Relaxed structures: Pbam PbZrO3(001) on Fd-3m Ge(110)

1 cell of PbZrO3(001) on 3 of Ge(110), with [100] along [001]; the film is strained by +1.7% and −3.8% in the plane and +0.7% along its normal. The learned potential PET-MAD placed the film on the substrate, for up to three pairs of terminations. DFT then relaxed up to 6 Å on each side of the interface, with the rest of the substrate held and the rest of the film rigid, and the same atoms of each slab alone.

The strained slab of Pbam PbZrO3(001) alone (72 O, 24 Pb and 24 Zr atoms), relaxed in r2SCAN+rVV10:
120
Lattice="0 5.658 0 -12.0024 0 0 0 0 38.4" pbc="T T F"
O -8.26 2.015 7.736
O -2.002 2.2 7.7
O -7.989 4.85 7.687
O -2.239 5.027 7.704
Zr -0.743 0.648 8.068
Zr -6.737 0.751 8.076
O -5.126 2.117 8.118
Zr -3.502 3.475 8.076
Zr -9.502 3.594 8.067
O -11.113 4.961 8.109
O -11.127 2.127 8.354
O -5.118 4.944 8.367
Pb -3.804 0.568 9.909
Pb -9.799 0.839 9.868
Pb -0.436 3.399 9.895
Pb -6.434 3.662 9.901
O -6.995 0.676 10.019
O -0.987 0.713 10.015
O -9.261 3.545 10.014
O -3.245 3.538 10.02
O -11.124 2.121 11.599
O -5.121 4.943 11.602
O -5.118 2.113 11.864
O -11.124 4.944 11.903
Zr -6.634 0.729 12.098
Zr -0.629 0.681 12.09
Zr -3.607 3.503 12.1
Zr -9.607 3.554 12.09
O -8.265 1.935 12.392
O -1.976 2.3 12.399
O -7.98 4.765 12.404
O -2.262 5.129 12.396
O -6.244 0.438 14.14
Pb -3.564 0.51 14.138
Pb -9.6 0.882 14.144
O -0.242 0.987 14.14
O -9.998 3.245 14.14
Pb -0.626 3.348 14.138
Pb -6.668 3.73 14.143
O -4.005 3.803 14.14
O -8.286 1.91 15.933
O -1.956 2.325 15.93
O -7.958 4.743 15.923
O -2.285 5.154 15.923
Zr -6.62 0.745 16.209
Zr -0.628 0.669 16.209
Zr -3.619 3.491 16.208
Zr -9.612 3.567 16.209
O -5.119 2.117 16.404
O -11.123 4.945 16.38
O -11.123 2.118 16.626
O -5.123 4.946 16.628
Pb -3.652 0.47 18.263
O -7.023 0.565 18.267
O -1 0.806 18.266
Pb -9.679 0.922 18.27
Pb -0.548 3.315 18.266
O -9.244 3.428 18.266
O -3.223 3.672 18.266
Pb -6.579 3.766 18.27
O -11.127 2.123 19.906
O -5.119 4.95 19.904
O -5.124 2.122 20.129
O -11.118 4.949 20.151
Zr -6.62 0.745 20.325
Zr -0.627 0.668 20.324
Zr -3.62 3.491 20.324
Zr -9.611 3.567 20.324
O -8.29 1.905 20.597
O -1.961 2.321 20.604
O -7.956 4.74 20.609
O -2.279 5.148 20.612
O -6.244 0.438 22.392
Pb -3.564 0.51 22.391
Pb -9.6 0.882 22.396
O -0.242 0.987 22.392
O -9.998 3.245 22.392
Pb -0.626 3.348 22.39
Pb -6.668 3.73 22.395
O -4.005 3.803 22.392
O -8.286 1.91 24.185
O -1.956 2.325 24.182
O -7.958 4.743 24.175
O -2.285 5.154 24.175
Zr -6.62 0.745 24.461
Zr -0.628 0.669 24.461
Zr -3.619 3.491 24.46
Zr -9.612 3.567 24.461
O -11.123 4.945 24.633
O -5.119 2.117 24.656
O -11.123 2.118 24.878
O -5.123 4.946 24.881
Pb -3.683 0.483 26.504
O -7.017 0.589 26.52
O -1.01 0.804 26.519
Pb -9.681 0.924 26.511
Pb -0.548 3.321 26.504
O -9.232 3.425 26.519
O -3.225 3.649 26.519
Pb -6.554 3.752 26.515
O -11.126 2.122 28.02
O -5.117 4.954 28.018
O -5.131 2.128 28.541
O -11.12 4.948 28.548
Zr -6.649 0.705 28.591
Zr -0.649 0.705 28.591
Zr -9.593 3.534 28.591
Zr -3.592 3.532 28.589
O -8.427 1.731 28.879
O -1.823 2.495 28.884
O -7.817 4.561 28.885
O -2.417 5.324 28.892
O -6.083 0.322 30.565
O -0.079 1.089 30.566
O -10.152 3.15 30.566
O -4.157 3.914 30.567
Pb -3.79 0.454 30.706
Pb -9.792 0.948 30.699
Pb -0.443 3.292 30.694
Pb -6.452 3.776 30.703

The interface (66 Ge, 6 H, 72 O, 24 Pb and 24 Zr atoms), relaxed in r2SCAN+rVV10:
192
Lattice="0 5.658 0 -12.0024 0 0 0 0 60.48" pbc="T T F"
H -11.991 1.942 7.002
H -7.991 1.942 7.002
H -3.99 1.942 7.002
H -10.001 5.136 6.998
H -6 5.136 6.998
H -1.999 5.136 6.998
Ge -11.999 2.852 8.244
Ge -7.998 2.852 8.244
Ge -3.997 2.852 8.244
Ge -9.998 4.229 8.244
Ge -5.997 4.229 8.244
Ge -1.997 4.229 8.244
Ge -9.998 0.001 10.215
Ge -5.998 0.001 10.215
Ge -1.997 0.001 10.215
Ge -11.998 1.418 10.215
Ge -7.998 1.418 10.215
Ge -3.997 1.418 10.215
Ge -12.001 2.829 12.218
Ge -8 2.829 12.218
Ge -3.999 2.829 12.218
Ge -9.999 4.246 12.217
Ge -5.999 4.246 12.217
Ge -1.998 4.246 12.217
Ge -10.002 0 14.218
Ge -6.001 0 14.218
Ge -2 0 14.218
Ge -8.002 1.415 14.218
Ge -4.001 1.415 14.218
Ge 0 1.415 14.218
Ge -8.002 2.829 16.219
Ge -4.001 2.829 16.219
Ge 0 2.829 16.219
Ge -10.002 4.244 16.219
Ge -6.001 4.244 16.219
Ge -2 4.244 16.219
Ge -10.002 0 18.219
Ge -6.001 0 18.219
Ge -2 0 18.219
Ge -8.002 1.415 18.219
Ge -4.001 1.415 18.219
Ge 0 1.415 18.219
Ge -8.002 2.829 20.219
Ge -4.001 2.829 20.219
Ge 0 2.829 20.219
Ge -10.002 4.244 20.219
Ge -6.001 4.244 20.219
Ge -2 4.244 20.219
Ge -10.002 0 22.22
Ge -6.001 0 22.22
Ge -2 0 22.22
Ge -8.002 1.415 22.22
Ge -4.001 1.415 22.22
Ge 0 1.415 22.22
Ge -3.99 2.823 24.206
Ge 0 2.847 24.208
Ge -9.991 4.249 24.207
Ge -6.001 4.224 24.208
Ge -8.012 2.805 24.268
Ge -2.011 4.267 24.268
Ge -11.992 1.444 26.193
Ge -4.023 1.436 26.24
Ge -10.024 5.635 26.241
Ge -5.991 5.628 26.192
Ge -2.001 0.027 26.305
Ge -8.003 1.386 26.307
Ge -4.103 3.071 28.019
Ge -10.104 4.01 28.029
Ge -7.876 2.943 28.252
Ge -1.87 4.128 28.251
Ge -0.019 2.486 28.387
Ge -6.025 4.585 28.389
O -7.972 2.156 29.96
O -1.97 4.913 29.959
Zr -6.578 0.66 30.805
Zr -0.575 0.754 30.803
O -2.1 2.092 30.917
Zr -3.583 3.511 30.864
Zr -9.585 3.561 30.866
O -8.1 4.977 30.919
O -5.156 2.289 31.144
O -11.159 4.782 31.148
O -10.934 1.924 31.244
O -4.933 5.147 31.242
O -0.959 0.399 32.792
Pb -3.63 0.655 32.837
Pb -9.628 0.76 32.841
O -6.958 1.014 32.794
O -9.123 3.209 32.826
Pb -6.523 3.449 32.826
Pb -0.519 3.62 32.826
O -3.12 3.862 32.822
O -10.927 1.931 34.608
O -5.203 2.317 34.598
O -11.204 4.755 34.606
O -4.924 5.139 34.616
Zr -6.561 0.682 34.885
Zr -0.559 0.729 34.878
Zr -3.563 3.517 34.888
Zr -9.563 3.554 34.894
O -2.052 2.128 35.067
O -8.051 4.94 35.067
O -8.061 2.119 35.305
O -2.059 4.95 35.302
Pb -3.486 0.489 36.942
O -0.18 0.602 36.943
O -6.161 0.845 36.942
Pb -9.518 0.94 36.946
Pb -6.591 3.302 36.939
O -9.961 3.397 36.943
O -3.939 3.638 36.942
Pb -0.615 3.753 36.946
O -8.058 2.123 38.581
O -2.063 4.954 38.583
O -2.054 2.123 38.828
O -8.062 4.953 38.805
Zr -6.559 0.665 39.001
Zr -0.547 0.74 39
Zr -3.565 3.499 39.001
Zr -9.558 3.577 39.001
O -10.894 1.913 39.286
O -5.217 2.321 39.288
O -11.228 4.737 39.273
O -4.899 5.152 39.28
O -0.934 0.418 41.069
Pb -3.564 0.521 41.067
Pb -9.606 0.903 41.072
O -6.943 0.976 41.069
O -9.182 3.269 41.069
Pb -6.502 3.342 41.067
Pb -0.536 3.714 41.072
O -3.18 3.819 41.069
O -10.897 1.916 42.852
O -5.223 2.327 42.852
O -11.224 4.741 42.861
O -4.895 5.157 42.859
Zr -6.558 0.664 43.137
Zr -0.548 0.74 43.138
Zr -3.566 3.5 43.138
Zr -9.559 3.576 43.138
O -2.058 2.118 43.309
O -8.057 4.948 43.333
O -8.061 2.119 43.557
O -2.059 4.95 43.555
Pb -3.486 0.489 45.194
O -0.18 0.602 45.195
O -6.161 0.845 45.195
Pb -9.518 0.94 45.199
Pb -6.591 3.302 45.192
O -9.961 3.397 45.195
O -3.939 3.638 45.195
Pb -0.615 3.753 45.199
O -8.058 2.123 46.833
O -2.063 4.954 46.835
O -2.054 2.123 47.08
O -8.062 4.953 47.057
Zr -6.559 0.665 47.253
Zr -0.547 0.74 47.253
Zr -3.565 3.499 47.253
Zr -9.558 3.577 47.254
O -10.894 1.913 47.538
O -5.217 2.321 47.54
O -11.228 4.737 47.526
O -4.899 5.152 47.533
O -0.894 0.399 49.326
Pb -3.58 0.539 49.308
Pb -9.578 0.879 49.307
O -6.916 1.005 49.318
O -9.219 3.236 49.325
Pb -6.525 3.361 49.307
Pb -0.536 3.701 49.305
O -3.203 3.841 49.321
O -5.307 2.48 51.122
O -10.752 1.713 51.19
O -11.346 4.548 51.172
O -4.786 5.323 51.155
Zr -6.586 0.7 51.407
Zr -0.59 0.712 51.414
Zr -3.525 3.518 51.405
Zr -9.521 3.554 51.414
O -2.051 2.119 51.56
O -8.08 4.982 51.567
O -8.021 2.158 51.827
O -2.06 4.95 51.829
Pb -3.762 0.343 53.447
O 0.001 0.477 53.396
O -5.984 0.941 53.387
Pb -9.777 1.056 53.431
O -10.111 3.317 53.394
O -4.136 3.753 53.383
Pb -0.332 3.883 53.448
Pb -6.357 3.178 53.476

The strained slab of Pbam PbZrO3(001) alone (72 O, 24 Pb and 24 Zr atoms), relaxed in r2SCAN+rVV10:
120
Lattice="0 5.658 0 -12.0024 0 0 0 0 38.4" pbc="T T F"
O -8.059 2.12 7.645
O -2.057 4.943 7.636
O -2.066 2.112 7.907
O -8.065 4.949 7.904
Zr -6.683 0.739 8.159
Zr -0.68 0.666 8.155
Zr -9.443 3.497 8.157
Zr -3.439 3.571 8.156
O -11.028 2.015 8.342
O -11.098 4.844 8.346
O -5.026 5.048 8.345
O -5.094 2.217 8.351
Pb -9.746 0.747 9.977
Pb -3.748 0.669 9.973
Pb -6.376 3.491 9.977
Pb -0.373 3.574 9.977
O -0.952 0.513 10.093
O -6.955 0.889 10.097
O -9.175 3.345 10.097
O -3.166 3.719 10.094
O -10.958 1.973 11.811
O -5.165 2.259 11.81
O -11.17 4.802 11.822
O -4.961 5.086 11.818
Zr -6.571 0.672 12.172
Zr -0.568 0.734 12.166
Zr -3.552 3.505 12.166
Zr -9.553 3.564 12.173
O -2.061 2.118 12.404
O -8.063 4.947 12.407
O -8.065 2.117 12.579
O -2.062 4.948 12.577
Pb -3.489 0.487 14.216
O -0.184 0.6 14.217
O -6.164 0.844 14.216
Pb -9.521 0.938 14.22
Pb -6.594 3.3 14.214
O -9.964 3.395 14.217
O -3.942 3.636 14.217
Pb -0.618 3.752 14.221
O -8.061 2.122 15.855
O -2.066 4.952 15.857
O -2.057 2.121 16.102
O -8.066 4.952 16.079
Zr -6.562 0.663 16.275
Zr -0.551 0.739 16.275
Zr -3.568 3.498 16.275
Zr -9.561 3.575 16.276
O -11.231 4.735 16.547
O -10.898 1.912 16.56
O -5.22 2.32 16.562
O -4.902 5.151 16.554
O -0.938 0.417 18.343
Pb -3.567 0.52 18.341
Pb -9.609 0.902 18.346
O -6.946 0.975 18.343
O -9.185 3.268 18.343
Pb -6.505 3.34 18.341
Pb -0.54 3.712 18.347
O -3.184 3.817 18.343
O -10.9 1.915 20.126
O -5.227 2.326 20.126
O -11.227 4.74 20.136
O -4.898 5.155 20.133
Zr -6.561 0.663 20.411
Zr -0.551 0.739 20.412
Zr -3.569 3.499 20.412
Zr -9.562 3.575 20.412
O -2.062 2.117 20.583
O -8.061 4.947 20.607
O -8.065 2.117 20.831
O -2.062 4.948 20.829
Pb -3.489 0.487 22.469
O -0.184 0.6 22.47
O -6.164 0.844 22.469
Pb -9.521 0.938 22.473
Pb -6.594 3.3 22.466
O -9.964 3.395 22.47
O -3.942 3.636 22.469
Pb -0.618 3.752 22.473
O -8.061 2.122 24.108
O -2.066 4.952 24.11
O -8.066 4.952 24.332
O -2.057 2.121 24.355
Zr -6.562 0.663 24.527
Zr -0.551 0.739 24.527
Zr -3.568 3.498 24.527
Zr -9.561 3.575 24.528
O -10.898 1.912 24.813
O -5.22 2.32 24.815
O -11.231 4.735 24.8
O -4.902 5.151 24.807
O -0.897 0.398 26.6
Pb -3.583 0.537 26.582
Pb -9.581 0.877 26.582
O -6.92 1.003 26.593
O -9.222 3.235 26.599
Pb -6.528 3.359 26.582
Pb -0.539 3.699 26.58
O -3.207 3.839 26.595
O -5.31 2.479 28.396
O -11.35 4.547 28.447
O -4.79 5.321 28.43
O -10.756 1.712 28.465
Zr -6.589 0.698 28.681
Zr -0.593 0.711 28.689
Zr -3.528 3.517 28.68
Zr -9.524 3.553 28.688
O -2.054 2.118 28.834
O -8.083 4.981 28.841
O -8.024 2.157 29.102
O -2.063 4.949 29.103
Pb -3.766 0.342 30.721
O -0.002 0.476 30.67
O -5.987 0.94 30.661
Pb -9.78 1.055 30.705
O -10.114 3.316 30.668
O -4.14 3.752 30.657
Pb -0.335 3.881 30.722
Pb -6.36 3.176 30.751

The interface (66 Ge, 6 H, 72 O, 24 Pb and 24 Zr atoms), relaxed in r2SCAN+rVV10:
192
Lattice="0 5.658 0 -12.0024 0 0 0 0 60.48" pbc="T T F"
H -11.991 1.942 6.996
H -7.991 1.942 6.996
H -3.99 1.942 6.996
H -10.001 5.136 6.992
H -6 5.136 6.992
H -1.999 5.136 6.992
Ge -11.999 2.852 8.238
Ge -7.998 2.852 8.238
Ge -3.997 2.852 8.238
Ge -9.998 4.229 8.238
Ge -5.997 4.229 8.238
Ge -1.997 4.229 8.238
Ge -9.998 0.001 10.209
Ge -5.998 0.001 10.209
Ge -1.997 0.001 10.209
Ge -11.998 1.418 10.209
Ge -7.998 1.418 10.209
Ge -3.997 1.418 10.209
Ge -12.001 2.829 12.211
Ge -8 2.829 12.211
Ge -3.999 2.829 12.211
Ge -9.999 4.246 12.211
Ge -5.999 4.246 12.211
Ge -1.998 4.246 12.211
Ge -10.002 0 14.212
Ge -6.001 0 14.212
Ge -2 0 14.212
Ge -8.002 1.415 14.212
Ge -4.001 1.415 14.212
Ge 0 1.415 14.212
Ge -8.002 2.829 16.212
Ge -4.001 2.829 16.212
Ge 0 2.829 16.212
Ge -10.002 4.244 16.212
Ge -6.001 4.244 16.212
Ge -2 4.244 16.212
Ge -10.002 0 18.213
Ge -6.001 0 18.213
Ge -2 0 18.213
Ge -8.002 1.415 18.213
Ge -4.001 1.415 18.213
Ge 0 1.415 18.213
Ge -8.002 2.829 20.213
Ge -4.001 2.829 20.213
Ge 0 2.829 20.213
Ge -10.002 4.244 20.213
Ge -6.001 4.244 20.213
Ge -2 4.244 20.213
Ge -10.002 0 22.214
Ge -6.001 0 22.214
Ge -2 0 22.214
Ge -8.002 1.415 22.214
Ge -4.001 1.415 22.214
Ge 0 1.415 22.214
Ge -0.062 2.837 24.201
Ge -7.994 2.866 24.194
Ge -10.038 4.218 24.164
Ge -5.96 4.234 24.191
Ge -3.981 2.798 24.272
Ge -2.038 4.28 24.278
Ge -10.086 0.076 26.048
Ge -7.98 1.309 26.121
Ge -0.102 1.444 26.201
Ge -5.932 5.641 26.172
Ge -3.988 1.461 26.379
Ge -2.042 5.626 26.379
Ge -8.005 3.193 27.605
Ge -10.091 4.258 27.947
Ge -11.89 2.652 28.285
Ge -6.098 4.479 28.311
Ge -4.124 2.888 28.482
Ge -1.893 4.174 28.466
Pb -7.529 1.597 30.209
O -4.26 2.106 30.171
O -1.786 4.931 30.186
Pb -1.352 1.923 30.64
Pb -10.292 5.119 30.551
Pb -4.436 5.204 30.649
O -9.744 1.778 30.71
O -8.037 5.117 30.695
O -6.171 0.925 32.139
O -0.065 3.403 32.222
O -0.035 0.712 32.268
O -5.737 3.813 32.285
Zr -4.521 2.163 32.492
Zr -1.444 4.901 32.476
O -3.143 0.56 32.553
Zr -10.408 2.165 32.567
Zr -7.465 4.88 32.61
O -2.921 3.438 32.756
O -8.93 3.507 33.027
O -8.986 0.667 33.187
O -4.783 2.138 34.529
O -1.188 4.839 34.528
Pb -7.525 1.911 34.627
O -10.951 1.986 34.632
Pb -1.468 2.286 34.577
Pb -4.385 4.805 34.584
Pb -10.4 5.126 34.635
O -6.942 5.108 34.646
O -8.965 0.693 36.221
O -2.97 3.523 36.223
O -8.97 3.522 36.445
O -2.962 0.692 36.468
Zr -10.466 2.146 36.641
Zr -4.473 2.068 36.64
Zr -7.466 4.892 36.64
Zr -1.455 4.967 36.64
O -11.802 0.482 36.926
O -6.125 0.89 36.928
O -0.133 3.306 36.913
O -5.807 3.721 36.92
O -10.09 1.838 38.709
Pb -7.41 1.911 38.707
Pb -1.444 2.283 38.712
O -4.088 2.388 38.708
O -1.842 4.646 38.708
Pb -4.472 4.748 38.706
Pb -10.514 5.13 38.712
O -7.85 5.203 38.709
O -11.804 0.485 40.491
O -6.131 0.896 40.491
O -0.129 3.31 40.501
O -5.802 3.726 40.498
Zr -10.466 2.145 40.778
Zr -4.473 2.069 40.777
Zr -7.465 4.891 40.776
Zr -1.455 4.967 40.777
O -2.966 0.687 40.949
O -8.965 3.517 40.972
O -8.969 0.688 41.197
O -2.966 3.519 41.194
Pb -7.498 1.871 42.832
O -10.869 1.966 42.835
O -4.846 2.207 42.835
Pb -1.522 2.322 42.839
Pb -4.394 4.716 42.834
O -1.088 4.829 42.835
O -7.069 5.072 42.834
Pb -10.425 5.167 42.838
O -8.965 0.693 44.473
O -2.97 3.523 44.475
O -2.962 0.692 44.72
O -8.97 3.522 44.697
Zr -10.466 2.146 44.893
Zr -4.473 2.068 44.893
Zr -7.466 4.892 44.893
Zr -1.455 4.967 44.893
O -11.802 0.482 45.178
O -6.125 0.89 45.18
O -0.133 3.306 45.165
O -5.807 3.721 45.172
O -10.09 1.838 46.961
Pb -7.41 1.911 46.959
Pb -1.444 2.283 46.965
O -4.088 2.388 46.961
O -1.842 4.646 46.961
Pb -4.472 4.748 46.959
Pb -10.514 5.13 46.964
O -7.85 5.203 46.961
O -11.804 0.485 48.744
O -6.131 0.896 48.744
O -0.129 3.31 48.754
O -5.802 3.726 48.751
Zr -10.476 2.137 49.016
Zr -4.474 2.077 49.022
Zr -7.457 4.9 49.014
Zr -1.455 4.961 49.023
O -2.972 0.682 49.15
O -8.964 3.517 49.19
O -8.966 0.689 49.513
O -2.965 3.516 49.514
O -10.801 2.099 51.098
O -4.798 2.084 51.099
O -7.123 4.938 51.096
O -1.141 4.947 51.1
Pb -7.627 1.927 51.204
Pb -1.614 2.289 51.243
Pb -4.303 4.76 51.224
Pb -10.304 5.113 51.225
O -8.961 0.694 52.734
O -2.967 3.522 52.742
Zr -10.574 2.183 53.048
Zr -7.351 4.854 53.047
O -2.96 0.693 53.107
Zr -4.581 2.021 53.052
O -8.971 3.526 53.101
Zr -1.354 5.019 53.055
O -11.814 0.589 53.392
O -6.105 0.776 53.399
O -0.12 3.414 53.364
O -5.821 3.608 53.378

The strained slab of Pbam PbZrO3(001) alone (72 O, 24 Pb and 24 Zr atoms), relaxed in r2SCAN+rVV10:
120
Lattice="0 5.658 0 -12.0024 0 0 0 0 38.4" pbc="T T F"
Pb -7.681 1.892 7.733
Pb -1.679 2.335 7.731
Pb -4.295 4.724 7.736
Pb -10.299 5.163 7.733
O -9.968 1.719 7.844
O -3.964 2.511 7.843
O -2.008 4.549 7.842
O -8.012 5.338 7.843
O -11.667 0.287 9.539
O -6.307 1.107 9.536
O -0.312 3.115 9.54
O -5.672 3.935 9.539
O -2.988 0.699 9.818
Zr -10.519 2.107 9.81
Zr -4.516 2.123 9.81
O -8.995 3.534 9.822
Zr -1.46 4.935 9.809
Zr -7.46 4.951 9.81
O -8.987 0.705 10.358
O -2.991 3.531 10.359
Pb -7.542 1.888 11.897
O -10.891 1.987 11.881
O -4.883 2.235 11.881
Pb -1.539 2.338 11.902
Pb -4.433 4.72 11.902
O -1.092 4.821 11.881
O -7.091 5.072 11.881
Pb -10.436 5.17 11.897
O -8.988 0.703 13.521
O -2.993 3.533 13.523
O -8.993 3.533 13.746
O -2.985 0.702 13.769
Zr -4.496 2.079 13.941
Zr -10.489 2.156 13.942
Zr -7.489 4.902 13.941
Zr -1.478 4.978 13.941
O -11.825 0.492 14.226
O -6.148 0.901 14.229
O -0.156 3.316 14.214
O -5.83 3.732 14.221
O -10.113 1.848 16.009
Pb -7.433 1.921 16.008
Pb -1.467 2.293 16.013
O -4.111 2.398 16.009
O -1.865 4.656 16.009
Pb -4.495 4.758 16.007
Pb -10.537 5.141 16.012
O -7.873 5.213 16.009
O -11.827 0.495 17.792
O -6.154 0.907 17.792
O -0.152 3.321 17.802
O -5.825 3.736 17.799
Zr -4.497 2.079 18.078
Zr -10.489 2.155 18.078
Zr -7.488 4.902 18.077
Zr -1.478 4.978 18.078
O -2.989 0.698 18.25
O -8.988 3.527 18.273
O -8.992 0.698 18.498
O -2.989 3.529 18.495
Pb -7.521 1.881 20.132
O -10.892 1.976 20.136
O -4.869 2.217 20.135
Pb -1.546 2.332 20.139
Pb -4.417 4.726 20.135
O -1.111 4.839 20.136
O -7.092 5.082 20.135
Pb -10.448 5.177 20.139
O -8.988 0.703 21.774
O -2.993 3.533 21.776
O -2.985 0.702 22.021
O -8.993 3.533 21.998
Zr -4.496 2.079 22.194
Zr -10.489 2.156 22.194
Zr -7.489 4.902 22.194
Zr -1.478 4.978 22.193
O -11.825 0.492 22.479
O -6.148 0.901 22.481
O -0.156 3.316 22.466
O -5.83 3.732 22.473
O -10.113 1.848 24.262
Pb -7.433 1.921 24.26
Pb -1.467 2.293 24.265
O -4.111 2.398 24.262
O -1.865 4.656 24.262
Pb -4.495 4.758 24.26
Pb -10.537 5.141 24.265
O -7.873 5.213 24.262
O -11.827 0.495 26.045
O -6.154 0.907 26.045
O -0.152 3.321 26.055
O -5.825 3.736 26.052
Zr -10.499 2.147 26.317
Zr -4.497 2.087 26.323
Zr -7.48 4.911 26.315
Zr -1.478 4.971 26.324
O -2.995 0.692 26.451
O -8.987 3.527 26.49
O -8.989 0.699 26.814
O -2.988 3.526 26.815
O -10.824 2.109 28.399
O -4.821 2.095 28.399
O -7.146 4.948 28.397
O -1.164 4.958 28.401
Pb -7.65 1.937 28.505
Pb -1.637 2.299 28.544
Pb -4.326 4.77 28.524
Pb -10.327 5.123 28.526
O -8.984 0.704 30.034
O -2.99 3.532 30.043
Zr -10.597 2.194 30.349
Zr -7.374 4.864 30.348
O -2.983 0.703 30.408
Zr -4.604 2.031 30.353
O -8.994 3.536 30.402
Zr -1.377 5.03 30.356
O -11.837 0.599 30.693
O -6.128 0.786 30.7
O -0.143 3.424 30.665
O -5.844 3.619 30.679
